Relaxed crystal structures

LaHI2 (R3m), relaxed in r2SCAN+rVV10:
{"group": "R3m", "cell": {"a": 4.214, "c": 23.375}, "sites": [["La", "3a", 0, 0, 0], ["H", "3a", 0, 0, 0.3333], ["I", "3a", 0, 0, 0.5733], ["I", "3a", 0, 0, 0.76]]}

Ge2HI (P3m1), relaxed in r2SCAN+rVV10:
{"group": "P3m1", "cell": {"a": 4.088, "c": 6.906}, "sites": [["Ge", "1b", "1/3", "2/3", 0.402], ["Ge", "1c", "2/3", "1/3", 0.2994], ["H", "1c", "2/3", "1/3", 0.0764], ["I", "1b", "1/3", "2/3", 0.7693]]}

Si2HI (P3m1), relaxed in r2SCAN+rVV10:
{"group": "P3m1", "cell": {"a": 3.946, "c": 6.912}, "sites": [["Si", "1b", "1/3", "2/3", 0.3996], ["Si", "1c", "2/3", "1/3", 0.2989], ["H", "1c", "2/3", "1/3", 0.0825], ["I", "1b", "1/3", "2/3", 0.7556]]}

Ge2SiH (R-3m), relaxed in r2SCAN+rVV10:
{"group": "R-3m", "cell": {"a": 3.952, "c": 33.024}, "sites": [["Ge", "6c", 0, 0, 0.3459], ["Ge", "6c", 0, 0, 0.4199], ["Si", "6c", 0, 0, 0.109], ["H", "6c", 0, 0, 0.1541]]}

Ge2SiH (P-3), relaxed in r2SCAN+rVV10:
{"group": "P-3", "cell": {"a": 3.981, "c": 31.645}, "sites": [["Ge", "2c", 0, 0, 0.0387], ["Ge", "2d", "1/3", "2/3", 0.0647], ["Ge", "2d", "1/3", "2/3", 0.142], ["Ge", "2d", "2/3", "1/3", 0.168], ["Ge", "2d", "2/3", "1/3", 0.2455], ["Si", "2c", 0, 0, 0.2697], ["Ge", "2c", 0, 0, 0.3455], ["Si", "2d", "1/3", "2/3", 0.3701], ["Si", "2d", "1/3", "2/3", 0.4444], ["H", "6g", 0.6782, 0.6633, 0.4609]]}

Ge2SiH (P-1), relaxed in r2SCAN+rVV10:
{"group": "P-1", "cell": {"a": 3.976, "b": 3.974, "c": 31.652, "alpha": 93.17, "beta": 87.05, "gamma": 120}, "sites": [["Ge", "2i", 0.9903, 0.0122, 0.0387], ["Ge", "2i", 0.3171, 0.6872, 0.0648], ["Ge", "2i", 0.2976, 0.7118, 0.1424], ["Si", "2i", 0.6249, 0.3862, 0.1669], ["Si", "2i", 0.6063, 0.4088, 0.2412], ["Ge", "2i", 0.9336, 0.0832, 0.2656], ["Ge", "2i", 0.9128, 0.1213, 0.343], ["Ge", "2i", 0.2401, 0.7974, 0.3693], ["Si", "2i", 0.2184, 0.6994, 0.4433], ["H", "2i", 0.5567, 0.6555, 0.4517], ["H", "2i", 0.2154, -0.0018, 0.4729], ["H", "2i", 0.8691, 0.32, 0.4519]]}

Ge2SiH (P1), relaxed in r2SCAN+rVV10:
{"group": "P1", "cell": {"a": 3.977, "b": 3.975, "c": 31.649, "alpha": 93.17, "beta": 87.04, "gamma": 120}, "sites": [["Ge", "1a", 0.9902, 0.0122, 0.0387], ["Ge", "1a", 0.317, 0.6871, 0.0648], ["Ge", "1a", 0.2973, 0.7116, 0.1424], ["Si", "1a", 0.6245, 0.386, 0.1669], ["Si", "1a", 0.6058, 0.4084, 0.2412], ["Ge", "1a", 0.9331, 0.0828, 0.2656], ["Ge", "1a", 0.9119, 0.1204, 0.343], ["Ge", "1a", 0.2391, 0.7964, 0.3693], ["Si", "1a", 0.2184, 0.7004, 0.4433], ["H", "1a", 0.5571, 0.6572, 0.4517], ["H", "1a", 0.2163, 0.0005, 0.4728], ["H", "1a", 0.8694, 0.3216, 0.4522], ["Ge", "1a", 0.0098, 0.9879, 0.9613], ["Ge", "1a", 0.683, 0.313, 0.9352], ["Ge", "1a", 0.7026, 0.2885, 0.8577], ["Ge", "1a", 0.3758, 0.6136, 0.8317], ["Ge", "1a", 0.3954, 0.5899, 0.7541], ["Si", "1a", 0.0682, 0.9155, 0.7296], ["Si", "1a", 0.0882, 0.8811, 0.6554], ["Ge", "1a", 0.7606, 0.2053, 0.6307], ["Si", "1a", 0.7816, 0.2981, 0.5566], ["H", "1a", 0.443, 0.341, 0.548], ["H", "1a", 0.7834, 0.9966, 0.5273], ["H", "1a", 0.1306, 0.6762, 0.5475]]}
